Relaxed structures from a DFT study of interstitial B in YAl3N4 (Cm)

They can include metastable forms and reference structures, such as a clean host or a free molecule. Learned potentials proposed many of the starting structures, and made any amorphous part.

A periodic cell (Al54BN72Y18, charge +3), relaxed in r2SCAN:
145
Lattice="-6.4205 -3.2708 -10.0826 -5.9223 -11.4476 0.0128 -11.8446 6.5415 0.0256" pbc="T T T"
Y -12.471 -11.648 -10.046
Y -18.344 -9.763 -10.047
Y -18.261 -6.509 -10.008
Y -18.241 -3.179 -10.002
Y -18.402 0.21 -10.046
B -23.166 -8.178 -9.483
Y -8.105 -3.272 -9.011
N -11.98 -13.431 -8.855
N -9.821 -4.859 -8.851
N -9.818 -1.712 -8.857
N -12.125 -9.972 -8.752
N -21.628 -8.176 -8.833
N -12.252 -6.649 -8.764
N -12.447 -3.285 -8.805
N -17.91 1.977 -8.832
N -17.923 -8.163 -8.717
N -18.064 -4.856 -8.69
N -18.08 -1.444 -8.722
N -12.205 0.044 -8.735
N -15.356 -9.871 -8.615
N -9.489 -8.153 -8.593
N -15.403 -6.525 -8.615
N -15.524 -3.24 -8.592
N -15.366 0.012 -8.56
N -21.262 -4.896 -8.522
Al -16.209 -8.201 -8.051
Al -22.095 -6.518 -8.055
Al -10.545 -6.531 -8.067
Al -16.18 1.625 -8.062
Al -10.442 -9.807 -7.988
Al -10.807 -3.285 -8.044
Al -10.492 -0.043 -8.042
Al -16.379 -4.898 -7.938
Al -16.392 -1.594 -7.941
Al -13.608 -9.857 -7.637
Al -13.692 -6.553 -7.623
Al -13.811 -3.261 -7.614
Al -19.549 -1.59 -7.605
Al -13.616 -0.01 -7.571
Al -19.487 -4.872 -7.545
Al -6.757 -1.614 -7.152
Al -18.75 -8.17 -7.137
Al -6.768 -4.95 -7.144
N -13.362 -11.458 -6.622
N -13.606 -8.224 -6.642
N -7.441 -6.542 -6.582
N -13.612 -4.919 -6.635
N -7.38 -3.276 -6.582
N -19.389 -3.216 -6.608
N -13.574 -1.634 -6.591
N -13.434 1.617 -6.553
N -19.344 -6.497 -6.53
N -11.09 -6.511 -6.175
N -11.099 -3.29 -6.159
N -5.129 -1.607 -6.178
N -10.989 -9.718 -6.102
N -17.083 -8.184 -6.073
N -10.988 -0.063 -6.117
N -16.976 1.602 -6.149
N -16.922 -4.884 -6.034
N -16.868 -1.675 -6.032
Al -11.969 -8.129 -5.636
Al -11.993 -4.909 -5.632
Al -11.946 -1.654 -5.594
Al -11.855 -11.256 -5.474
Al -17.804 -3.269 -5.539
Al -11.876 1.505 -5.457
Al -17.808 -6.427 -5.393
Al -5.869 -3.286 -5.371
Al -17.778 -0.172 -5.403
Y -9.119 -3.265 -5.155
Y -9.133 -6.506 -5.141
Y -9.029 0.004 -5.075
Y -9.049 -9.771 -5.024
Y -15.096 -8.123 -4.983
Y -20.928 -6.535 -5.027
Y -15.001 1.556 -5.038
Y -15.008 -4.887 -4.92
Y -14.97 -1.719 -4.876
N -9.053 -4.878 -3.759
N -9.013 -11.452 -3.712
N -9.042 -8.091 -3.726
N -9.032 -1.666 -3.747
N -9.082 1.653 -3.713
N -14.972 3.233 -3.741
N -12.362 -8.129 -3.629
N -15.082 -6.511 -3.556
N -12.336 -4.907 -3.588
N -12.313 -1.653 -3.567
N -14.952 -0.017 -3.612
N -6.407 0.026 -3.612
N -6.324 -6.558 -3.527
N -18.216 -3.274 -3.471
N -15.029 -3.344 -3.465
N -6.34 -3.309 -3.547
N -12.275 1.606 -3.518
N -18.204 -6.517 -3.439
Al -7.362 -4.925 -2.953
Al -7.329 -11.439 -2.851
Al -7.349 -8.152 -2.939
Al -13.291 -6.531 -2.922
Al -13.237 -3.284 -2.865
Al -7.338 -1.64 -2.941
Al -13.227 -0.016 -2.871
Al -7.358 1.676 -2.942
Al -13.252 3.241 -2.937
Al -10.584 -8.115 -2.672
Al -10.531 -4.896 -2.61
Al -4.591 -3.323 -2.594
Al -10.505 -1.647 -2.594
Al -4.612 0.007 -2.649
Al -4.574 -6.556 -2.508
Al -10.516 1.624 -2.533
Al -16.512 -6.512 -2.371
Al -16.521 -3.29 -2.368
N -10.51 -9.771 -1.751
N -4.574 -1.65 -1.738
N -10.442 -6.531 -1.608
N -4.469 -4.911 -1.559
N -10.405 -3.274 -1.602
N -10.394 -0.026 -1.588
N -10.449 3.24 -1.496
N -16.338 -1.615 -1.443
N -7.926 -8.171 -1.118
N -13.839 -6.539 -1.078
N -16.517 -4.906 -1.073
N -7.914 -4.923 -1.116
N -7.901 -1.641 -1.107
N -2.086 0.006 -1.094
N -7.916 1.649 -1.093
N -13.862 3.262 -1.121
N -13.773 -3.269 -1.012
N -13.772 -0.001 -1.017
Al -8.93 -9.744 -0.755
Al -2.999 -1.695 -0.756
Al -8.803 -6.553 -0.608
Al -14.666 -4.894 -0.607
Al -2.847 -4.915 -0.552
Al -8.772 -3.275 -0.597
Al -8.771 -0.006 -0.563
Al -8.791 3.263 -0.553
Al -14.662 -1.622 -0.502
Y -6 -5.032 0.003
Y -5.962 -1.703 -0.004
Y -5.955 1.668 -0.009

A periodic cell (Al54BN72Y18, charge +1), relaxed in r2SCAN:
145
Lattice="-6.4205 -3.2708 -10.0826 -5.9223 -11.4476 0.0128 -11.8446 6.5415 0.0256" pbc="T T T"
Y -18.28 -9.817 -10.048
Y -18.209 -6.566 -10.037
N -18.134 -1.686 -8.807
N -18.112 1.684 -8.771
N -12.201 -13.048 -8.742
N -12.202 -9.82 -8.749
N -18.115 -8.197 -8.689
N -12.194 -6.57 -8.727
N -18.137 -4.88 -8.733
N -9.569 -4.889 -8.665
N -12.214 -3.277 -8.735
N -15.464 -0.004 -8.668
N -12.219 -0.01 -8.721
N -15.464 -9.817 -8.575
N -21.344 -8.151 -8.638
N -9.536 -8.192 -8.628
N -15.48 -6.525 -8.58
N -21.349 -4.924 -8.559
N -15.431 -3.297 -8.646
N -9.557 -1.65 -8.591
Al -16.391 -1.696 -8.099
Al -16.373 1.692 -8.082
Al -10.503 -9.828 -7.999
Al -16.416 -8.185 -7.952
Al -22.345 -6.543 -7.967
Al -10.488 -6.543 -7.986
Al -16.43 -4.892 -7.983
Al -10.52 -3.267 -7.99
Al -10.516 -0.005 -7.98
Al -7.81 -4.865 -7.75
Al -19.632 -1.673 -7.696
Al -13.679 -9.816 -7.62
Al -19.601 -8.169 -7.598
Al -13.685 -6.548 -7.623
Al -19.593 -4.906 -7.592
Al -13.683 -3.287 -7.623
Al -7.771 -1.625 -7.649
Al -13.698 -0.006 -7.616
N -7.687 -6.534 -6.866
N -7.659 -3.282 -6.681
N -13.563 -11.451 -6.636
N -13.542 -8.178 -6.641
N -19.476 -6.535 -6.611
N -13.543 -4.92 -6.635
N -19.502 -3.251 -6.628
N -13.589 -1.648 -6.625
N -13.589 1.636 -6.622
N -16.971 -1.673 -6.277
N -16.949 1.677 -6.26
N -11.064 -9.825 -6.14
N -16.982 -8.172 -6.093
N -11 -6.547 -6.106
N -16.993 -4.886 -6.111
N -11.068 -3.278 -6.125
N -5.14 -1.653 -6.139
Al -17.828 0.009 -6.106
N -11.084 -0.004 -6.12
Al -6.037 -3.287 -5.689
Al -11.954 -11.459 -5.612
Al -11.931 -8.177 -5.61
Al -17.865 -6.536 -5.584
Al -11.931 -4.922 -5.601
Al -17.883 -3.254 -5.646
Al -11.959 -1.646 -5.616
Al -11.954 1.641 -5.612
Y -9.028 -6.545 -5.074
Y -9.152 -9.807 -5.041
Y -15.039 -8.183 -5.028
Y -15.048 -4.892 -5.033
Y -9.14 -3.285 -5.049
Y -15.12 -1.624 -5.046
Y -3.211 -1.637 -5.04
Y -9.145 -0.02 -5.044
Y -15.108 1.628 -5.028
B -6.213 -6.547 -4.055
N -8.978 -11.434 -3.694
N -9.005 -8.167 -3.68
N -14.895 -6.533 -3.701
N -8.991 -4.925 -3.682
N -14.889 -3.244 -3.686
N -8.957 -1.66 -3.697
N -14.807 -0.007 -3.709
N -8.966 1.615 -3.711
N -14.887 3.256 -3.677
N -12.236 -8.182 -3.576
N -18.155 -6.531 -3.553
N -12.233 -4.907 -3.572
N -12.189 -1.648 -3.572
N -6.3 -0.014 -3.59
N -12.198 1.643 -3.567
N -6.311 -3.31 -3.541
N -18.161 -3.236 -3.504
Al -13.194 -6.543 -2.953
Al -13.09 -0.006 -3.026
Al -7.267 1.621 -2.969
Al -19.124 -4.911 -2.924
Al -13.178 -3.267 -2.943
Al -7.26 -1.632 -2.949
Al -13.178 3.272 -2.938
Al -7.428 -8.335 -2.773
N -6.423 -6.553 -2.782
Al -7.413 -4.754 -2.774
Al -10.496 -8.17 -2.57
Al -16.374 -6.536 -2.591
Al -10.485 -4.917 -2.575
Al -16.352 -3.264 -2.553
Al -4.517 -3.278 -2.579
Al -10.438 -1.654 -2.587
Al -4.545 0.001 -2.596
Al -10.437 1.635 -2.596
Al -15.694 -0.009 -2.137
N -10.376 -9.822 -1.588
N -10.358 -6.539 -1.572
N -16.234 -4.909 -1.603
N -10.333 -3.269 -1.595
N -4.411 -1.637 -1.624
N -10.357 -0.008 -1.608
N -10.325 3.274 -1.64
N -4.307 -4.85 -1.532
N -16.15 -1.703 -1.485
N -13.757 -6.555 -1.093
N -13.694 -3.309 -1.06
N -7.834 -1.637 -1.08
N -13.911 -0.007 -1.128
N -1.935 0.016 -1.095
N -7.86 1.621 -1.111
N -13.708 3.316 -1.055
N -7.943 -8.232 -0.968
N -7.914 -4.859 -0.963
Al -14.625 -4.921 -0.578
Al -2.804 -1.614 -0.593
Al -8.734 -0.014 -0.585
Al -8.72 3.265 -0.617
Al -8.793 -9.847 -0.497
Al -8.774 -6.54 -0.501
Al -2.763 -4.789 -0.479
Al -8.753 -3.234 -0.501
Al -14.607 -1.764 -0.429
Y -11.92 -0.034 -0.066
Y -5.937 -8.159 -0.04
Y -17.754 -4.858 -0.016
Y -5.906 -4.916 -0.023
Y -5.894 -1.653 0.008
Y -5.956 1.63 0.008
Y -11.774 3.288 -0.001

A periodic cell (Al54BN72Y18, charge -1), relaxed in r2SCAN:
145
Lattice="-6.4205 -3.2708 -10.0826 -5.9223 -11.4476 0.0128 -11.8446 6.5415 0.0256" pbc="T T T"
Y -18.26 -9.834 -10.043
Y -6.547 -3.358 -10.016
Y -18.375 0.089 -9.994
B -9.129 -4.914 -9.015
N -12.15 -13.111 -8.753
N -12.18 -9.817 -8.75
N -18.042 -8.178 -8.737
N -12.227 -6.552 -8.708
N -18.082 -4.889 -8.739
N -12.21 -3.281 -8.698
N -18.066 -1.598 -8.734
N -12.115 -0.039 -8.729
N -17.807 1.635 -8.652
N -15.406 -9.831 -8.615
N -21.235 -8.145 -8.558
N -9.526 -8.132 -8.558
N -15.419 -6.54 -8.599
N -21.343 -4.891 -8.583
N -15.42 -3.273 -8.596
N -9.504 -1.701 -8.576
N -15.308 -0.036 -8.58
Al -10.483 -9.807 -7.999
Al -16.354 -8.185 -7.984
Al -22.289 -6.555 -7.978
Al -16.384 -4.901 -7.982
Al -16.357 -1.614 -7.981
Al -10.424 -0.03 -7.978
Al -16.182 1.633 -7.946
Al -10.637 -6.619 -7.798
Al -10.612 -3.214 -7.79
N -9.735 -4.927 -7.725
Al -13.659 -9.822 -7.625
Al -19.506 -8.157 -7.609
Al -13.691 -6.537 -7.595
Al -19.561 -4.893 -7.625
Al -7.475 -4.916 -7.566
Al -13.68 -3.281 -7.589
Al -7.705 -1.667 -7.633
Al -19.542 -1.613 -7.607
Al -13.59 -0.037 -7.611
N -13.535 -11.468 -6.663
N -19.418 -3.259 -6.652
N -13.471 1.63 -6.675
N -13.582 -8.203 -6.615
N -7.484 -6.568 -6.618
N -19.411 -6.524 -6.644
N -13.551 -4.908 -6.583
N -7.489 -3.261 -6.636
N -13.515 -1.631 -6.585
N -11.07 -9.81 -6.132
N -16.946 -8.175 -6.121
N -16.941 -4.901 -6.122
N -16.9 -1.651 -6.114
N -5.077 -1.618 -6.147
N -10.993 -0.011 -6.097
N -16.869 1.624 -6.063
N -11.156 -6.613 -5.971
N -11.107 -3.22 -5.953
Al -11.922 -11.454 -5.638
Al -17.824 -6.532 -5.611
Al -17.819 -3.26 -5.615
Al -5.923 -3.273 -5.61
Al -17.767 -0.018 -5.563
Al -11.876 1.623 -5.622
Al -11.993 -8.222 -5.529
Al -11.958 -4.907 -5.517
Al -11.932 -1.604 -5.504
Y -9.112 -9.744 -5.112
Y -9.107 -6.487 -5.131
Y -9.058 -3.291 -5.088
Y -15.058 -8.173 -4.986
Y -20.918 -6.532 -5.047
Y -15.053 -4.915 -4.979
Y -15.014 -1.669 -4.984
Y -9.055 -0.012 -5.002
Y -14.937 1.578 -5.04
N -8.967 -11.379 -3.8
N -14.875 3.242 -3.76
N -8.988 -8.118 -3.733
N -8.984 -4.914 -3.706
N -8.94 -1.677 -3.682
N -8.995 1.64 -3.661
N -6.285 -6.551 -3.57
N -18.143 -6.536 -3.595
N -14.924 -6.545 -3.619
N -14.904 -3.296 -3.621
N -6.318 -3.311 -3.627
N -18.124 -3.238 -3.596
N -14.887 -0.028 -3.642
N -6.355 0.027 -3.647
N -12.207 1.607 -3.594
N -12.27 -8.187 -3.524
N -12.249 -4.909 -3.496
N -12.234 -1.627 -3.498
Al -7.285 -8.16 -2.982
Al -7.274 -4.925 -2.968
Al -19.091 -4.849 -3.028
Al -13.157 3.233 -3.018
Al -13.218 -6.542 -2.886
Al -13.203 -3.278 -2.887
Al -7.219 -1.655 -2.94
Al -13.189 -0.008 -2.904
Al -7.291 1.642 -2.927
Al -4.562 -3.308 -2.722
Al -4.578 0.043 -2.744
Al -10.467 -8.154 -2.608
Al -10.447 -4.906 -2.571
Al -10.427 -1.654 -2.576
Al -16.384 -0.006 -2.562
Al -16.405 -6.541 -2.508
Al -16.393 -3.277 -2.52
Al -10.459 1.628 -2.541
N -4.489 -1.625 -1.91
N -10.367 -9.818 -1.655
N -10.348 -6.543 -1.582
N -4.429 -4.889 -1.639
N -10.288 -3.271 -1.579
N -16.257 -1.625 -1.556
N -10.287 -0.029 -1.585
N -16.322 -4.903 -1.502
N -10.394 3.256 -1.527
N -1.917 0.047 -1.281
N -13.76 3.231 -1.234
N -7.856 -8.192 -1.109
N -7.827 -4.923 -1.093
N -7.832 1.633 -1.062
N -13.787 -6.544 -1.028
N -13.766 -3.267 -1.031
N -7.71 -1.644 -1.045
Al -2.821 -1.628 -0.998
N -13.755 0.02 -1.038
Al -8.739 -9.845 -0.667
Al -8.726 -6.552 -0.573
Al -8.668 -3.259 -0.555
Al -14.653 1.671 -0.615
Al -14.673 -4.9 -0.5
Al -14.643 -1.623 -0.527
Al -8.668 -0.03 -0.548
Al -8.747 3.258 -0.522
Y -5.933 -8.204 -0.003
Y -5.905 -4.902 -0.003
Y -11.807 -3.267 0.012
Y -5.674 -1.643 0.003
Y -11.798 0.034 0.011
Y -5.89 1.611 0.003

A periodic cell (Al54BN72Y18, charge -3), relaxed in r2SCAN:
145
Lattice="-6.4205 -3.2708 -10.0826 -5.9223 -11.4476 0.0128 -11.8446 6.5415 0.0256" pbc="T T T"
Y -18.541 -6.606 -9.983
B -21.036 -7.856 -9.073
N -12.105 -6.575 -8.805
N -12.144 -3.27 -8.826
N -18.087 -1.605 -8.806
N -12.131 0.046 -8.822
N -12.238 -13.043 -8.651
N -12.097 -9.89 -8.728
N -17.864 -8.168 -8.687
N -18.121 -4.911 -8.724
N -9.483 -4.918 -8.667
N -18.121 1.689 -8.727
N -15.312 -9.842 -8.622
N -9.475 -8.238 -8.638
N -15.337 -6.516 -8.609
N -15.43 -3.261 -8.631
N -9.495 -1.639 -8.646
N -15.431 0.064 -8.601
Al -10.446 -3.274 -8.059
Al -10.429 0.023 -8.051
Al -16.226 -8.179 -7.985
Al -10.41 -6.578 -8.043
Al -16.402 -4.925 -8.024
Al -16.395 -1.607 -8.039
Al -10.485 -9.858 -7.806
Al -16.506 1.65 -7.847
Al -10.641 -12.973 -7.692
Al -13.593 -6.534 -7.695
Al -13.63 -3.263 -7.714
Al -13.609 0.038 -7.696
N -15.607 3.318 -7.68
Al -13.592 -9.849 -7.627
Al -19.425 -8.118 -7.594
Al -7.754 -4.882 -7.649
Al -19.545 -1.634 -7.644
Al -7.776 -1.628 -7.587
N -9.541 -11.441 -7.539
Al -19.522 -4.923 -7.454
N -13.454 -4.895 -6.754
N -13.482 -1.622 -6.766
N -13.482 -8.148 -6.713
N -7.644 -6.545 -6.69
N -13.407 1.62 -6.691
N -13.577 -11.413 -6.561
N -7.691 -3.287 -6.602
N -19.329 -3.191 -6.627
N -19.241 -6.567 -6.549
N -10.986 -6.546 -6.179
N -11.026 -3.269 -6.213
N -16.937 -1.591 -6.168
N -10.991 -0.011 -6.202
N -16.822 -8.214 -6.098
N -16.898 -4.897 -6.144
N -11.129 -9.751 -5.976
N -17.089 1.592 -6.005
N -5.348 -1.63 -5.882
Al -11.875 -4.92 -5.714
Al -11.894 -1.624 -5.728
Al -11.851 1.628 -5.658
Al -11.912 -8.137 -5.596
Al -17.722 -6.579 -5.562
Al -6.052 -6.567 -5.613
Al -17.777 -3.247 -5.632
Al -11.989 -11.408 -5.465
Al -6.097 -3.292 -5.514
Y -20.972 -6.528 -5.209
Y -14.956 -4.97 -5.163
Y -14.989 -1.549 -5.173
Y -15.031 1.737 -5.208
Y -9.065 -9.886 -5.126
Y -14.918 -8.288 -5.063
Y -9.087 -6.577 -5.028
Y -9.183 -3.311 -5.007
Y -9.157 -0.058 -4.996
N -14.866 -3.253 -3.955
N -14.861 -6.611 -3.805
N -14.886 0.103 -3.823
N -14.907 3.298 -3.767
N -8.928 -11.513 -3.738
N -8.96 -8.239 -3.717
N -12.176 -4.949 -3.727
N -8.996 -4.942 -3.661
N -18.171 -3.286 -3.678
N -12.184 -1.614 -3.727
N -8.963 1.571 -3.654
N -12.21 -8.203 -3.585
N -18.115 -6.606 -3.6
N -6.365 -6.55 -3.62
N -8.989 -1.693 -3.646
N -12.188 1.627 -3.62
N -6.343 -3.303 -3.494
N -6.32 -0.004 -3.468
Al -13.113 -3.281 -3.236
Al -13.152 -6.595 -3.054
Al -13.188 0.025 -3.064
Al -7.246 -8.214 -2.976
Al -19.049 -4.953 -2.961
Al -13.204 3.256 -3.017
Al -7.297 -4.925 -2.922
Al -16.4 -3.29 -2.856
Al -7.291 -1.664 -2.911
Al -7.27 1.613 -2.916
Al -16.373 -6.595 -2.714
Al -16.394 0.029 -2.729
Al -10.42 -8.218 -2.592
Al -10.472 -4.934 -2.551
Al -4.506 -3.278 -2.634
Al -4.473 -0.031 -2.622
Al -10.467 1.619 -2.585
Al -10.484 -1.678 -2.547
N -16.292 -4.908 -1.944
N -16.305 -1.66 -1.909
N -4.422 -4.938 -1.656
N -10.23 -9.855 -1.611
N -10.34 -6.593 -1.57
N -4.343 -1.651 -1.625
N -10.366 -0.019 -1.585
N -10.33 3.27 -1.64
N -13.677 -3.32 -1.523
N -10.433 -3.304 -1.53
N -13.732 -6.602 -1.277
N -13.78 -0.067 -1.213
N -7.725 -8.196 -1.084
N -7.849 -4.923 -1.06
N -7.867 -1.651 -1.057
N -1.735 -0.031 -1.092
N -7.834 1.637 -1.056
N -13.747 3.216 -1.128
Al -14.631 -4.896 -1.005
Al -14.654 -1.82 -1.004
Al -8.599 -9.851 -0.576
Al -8.696 -6.588 -0.555
Al -2.721 -1.632 -0.61
Al -8.738 -0.001 -0.557
Al -14.645 1.572 -0.621
Al -8.716 3.309 -0.629
Al -8.781 -3.29 -0.536
Y -5.882 -1.66 -0.057
Y -5.847 1.663 -0.061
Y -5.704 -8.233 -0.043
Y -11.917 -6.438 0.015
Y -5.888 -4.978 -0.004
Y -17.401 -4.827 0.029
Y -11.91 -0.032 -0.005
Y -11.824 3.332 -0.028

A periodic cell (Al54BN72Y18, charge -2, atomic moments summing to 0.4 μB), relaxed in r2SCAN:
145
Lattice="-6.4205 -3.2708 -10.0826 -5.9223 -11.4476 0.0128 -11.8446 6.5415 0.0256" pbc="T T T"
Y -18.397 -9.714 -10.028
Y -18.416 -6.634 -10.028
B -21.024 -8.218 -9.043
N -12.095 -9.856 -8.784
N -12.097 -6.548 -8.808
N -18.055 -4.926 -8.796
N -12.13 -3.257 -8.81
N -18.085 -1.637 -8.792
N -12.119 0.033 -8.801
N -12.169 -13.11 -8.726
N -17.836 -8.173 -8.676
N -9.462 -8.19 -8.682
N -9.47 -4.902 -8.664
N -9.468 -1.635 -8.659
N -18.118 1.635 -8.723
N -15.299 -9.838 -8.628
N -15.304 -6.518 -8.62
N -21.317 -4.937 -8.598
N -15.401 -3.266 -8.647
N -15.417 0.005 -8.599
Al -10.406 -6.548 -8.053
Al -10.399 -9.837 -8.03
Al -16.201 -8.18 -7.992
Al -16.353 -4.924 -8.045
Al -10.431 -3.263 -8.048
Al -16.386 -1.634 -8.038
Al -10.414 0.024 -8.046
Al -10.53 -13.065 -7.869
Al -16.476 1.594 -7.875
Al -13.574 -9.844 -7.67
Al -13.566 -6.527 -7.683
Al -19.526 -4.926 -7.654
Al -13.612 -3.262 -7.697
Al -19.56 -1.643 -7.664
Al -13.6 0.015 -7.676
Al -19.41 -8.19 -7.604
Al -7.736 -4.898 -7.648
Al -7.721 -1.645 -7.645
N -15.563 3.253 -7.611
N -13.438 -8.181 -6.734
N -7.648 -6.571 -6.675
N -19.31 -6.516 -6.658
N -13.463 -4.893 -6.72
N -19.431 -3.282 -6.693
N -13.464 -1.635 -6.723
N -13.5 -11.432 -6.637
N -7.617 -3.269 -6.636
N -13.381 1.587 -6.649
N -10.995 -6.539 -6.191
N -16.897 -4.888 -6.174
N -10.993 -3.266 -6.191
N -16.975 -1.636 -6.17
N -10.949 -0.016 -6.178
N -10.962 -9.818 -6.148
N -16.841 -8.19 -6.104
N -5.177 -1.571 -6.019
N -17.074 1.557 -6.019
Al -11.85 -8.189 -5.677
Al -11.876 -4.898 -5.684
Al -17.818 -3.277 -5.67
Al -11.872 -1.623 -5.685
Al -11.91 -11.41 -5.564
Al -6.051 -6.585 -5.602
Al -17.748 -6.546 -5.639
Al -6.008 -3.268 -5.595
Al -11.826 1.62 -5.629
Y -15.012 -1.543 -5.168
Y -15.023 1.707 -5.194
Y -14.909 -8.24 -5.101
Y -20.892 -6.557 -5.134
Y -14.969 -4.889 -5.122
Y -9.028 -9.825 -5.05
Y -9.113 -6.536 -5.041
Y -9.114 -3.281 -5.035
Y -9.07 -0.032 -5.043
N -14.865 -3.181 -3.867
N -14.847 -6.572 -3.838
N -14.888 0.077 -3.781
N -14.875 3.269 -3.751
N -8.912 -11.49 -3.734
N -12.175 -8.205 -3.658
N -8.966 -8.171 -3.703
N -12.191 -4.897 -3.681
N -8.982 -4.908 -3.675
N -18.17 -3.244 -3.669
N -8.96 -1.66 -3.678
N -12.173 -1.594 -3.671
N -8.938 1.61 -3.703
N -18.125 -6.578 -3.649
N -6.325 -6.55 -3.585
N -6.302 -3.27 -3.556
N -6.288 0.012 -3.556
N -12.174 1.63 -3.602
Al -13.129 -6.575 -3.089
Al -13.146 -3.205 -3.11
Al -7.259 -8.17 -2.97
Al -19.033 -4.927 -2.963
Al -13.188 0.026 -3.027
Al -7.242 1.633 -2.963
Al -13.164 3.26 -3.01
Al -7.272 -4.906 -2.95
Al -7.256 -1.642 -2.949
Al -16.376 -3.223 -2.767
Al -16.36 -6.571 -2.747
Al -10.435 -8.175 -2.585
Al -10.467 -4.904 -2.563
Al -4.493 -3.266 -2.64
Al -10.453 -1.643 -2.579
Al -16.358 0.028 -2.649
Al -4.475 -0.016 -2.639
Al -10.435 1.637 -2.621
N -16.278 -4.889 -1.943
N -16.265 -1.631 -1.694
N -10.323 3.293 -1.673
N -10.254 -9.837 -1.636
N -10.381 -6.55 -1.564
N -4.395 -4.899 -1.648
N -10.39 -3.267 -1.554
N -4.334 -1.633 -1.641
N -10.305 0.011 -1.62
N -13.725 -6.592 -1.328
N -13.734 -3.209 -1.345
N -13.761 -0.011 -1.154
N -7.8 -8.173 -1.104
N -7.843 -4.907 -1.09
N -7.821 -1.635 -1.09
N -1.75 -0.005 -1.109
N -7.808 1.657 -1.099
N -13.714 3.259 -1.129
Al -14.623 -4.899 -0.972
Al -14.638 -1.676 -0.695
Al -8.705 3.326 -0.662
Al -8.632 -9.843 -0.595
Al -8.731 -6.552 -0.569
Al -8.739 -3.269 -0.56
Al -2.708 -1.616 -0.619
Al -8.694 0.014 -0.587
Al -14.618 1.631 -0.611
Y -5.856 -1.636 -0.058
Y -5.849 1.671 -0.056
Y -5.852 -8.225 -0.036
Y -17.438 -4.918 -0.015
Y -5.89 -4.934 -0.033
Y -11.844 -0.021 -0.046
Y -11.79 3.295 -0.03
